Relaxed crystal structures

CsScCl2F2 (P4/mmm), relaxed in r2SCAN+rVV10:
{"group": "P4/mmm", "cell": {"a": 4.061, "c": 8.762}, "sites": [["Cs", "1a", 0, 0, 0], ["Sc", "1d", 0.5, 0.5, 0.5], ["Cl", "2h", 0.5, 0.5, 0.2166], ["F", "2e", 0, 0.5, 0.5]]}

ScF3 (Pnma), relaxed in r2SCAN+rVV10:
{"group": "Pnma", "cell": {"a": 5.511, "b": 6.562, "c": 4.627}, "sites": [["Sc", "4c", 0.3675, 0.25, 0.0355], ["F", "4c", 0.5419, 0.25, 0.651], ["F", "8d", 0.162, 0.0666, 0.3358]]}

ScOF (Pca21), relaxed in r2SCAN+rVV10:
{"group": "Pca2_1", "cell": {"a": 5.179, "b": 5.021, "c": 5.121}, "sites": [["Sc", "4a", 0.0249, 0.3039, 0.25], ["O", "4a", 0.2443, 0.5372, -0.0043], ["F", "4a", 0.3682, 0.0637, 0.1339]]}

ScOF (Pbca), relaxed in r2SCAN+rVV10:
{"group": "Pbca", "cell": {"a": 10.17, "b": 5.131, "c": 5.221}, "sites": [["Sc", "8c", 0.1539, 0.0279, 0.1573], ["O", "8c", 0.2276, 0.7494, 0.4116], ["F", "8c", 0.0282, 0.3259, 0.3314]]}
